Relaxed crystal structures

La3RuSn (Pm), relaxed in r2SCAN:
{"group": "Pm", "cell": {"a": 8.479, "b": 4.77, "c": 8.607, "beta": 118.33}, "sites": [["La", "1a", 0, 0, 0], ["La", "1a", 0.1701, 0, 0.5585], ["La", "1a", 0.5582, 0, 0.1509], ["La", "1b", 0.3272, 0.5, 0.3194], ["La", "1b", 0.5923, 0.5, 0.8354], ["La", "1b", 0.8239, 0.5, 0.5861], ["Ru", "1a", 0.4466, 0, 0.4274], ["Ru", "1a", 0.7223, 0, 0.7372], ["Sn", "1b", 0.2411, 0.5, 0.8894], ["Sn", "1b", 0.8992, 0.5, 0.2505]]}

La2URu2 (C2/c), relaxed in r2SCAN:
{"group": "C2/c", "cell": {"a": 10.18, "b": 6.264, "c": 7.925, "beta": 96.57}, "sites": [["La", "8f", 0.1504, 0.1291, 0.1516], ["U", "4e", 0, 0.6399, 0.25], ["Ru", "8f", 0.1195, 0.37, 0.5238]]}

La2URu2 (P4/mbm), relaxed in r2SCAN:
{"group": "P4/mbm", "cell": {"a": 6.739, "c": 5.104}, "sites": [["U", "2a", 0, 0, 0], ["Ru", "4g", 0.3506, 0.8506, 0], ["La", "4h", 0.1616, 0.6616, 0.5]]}
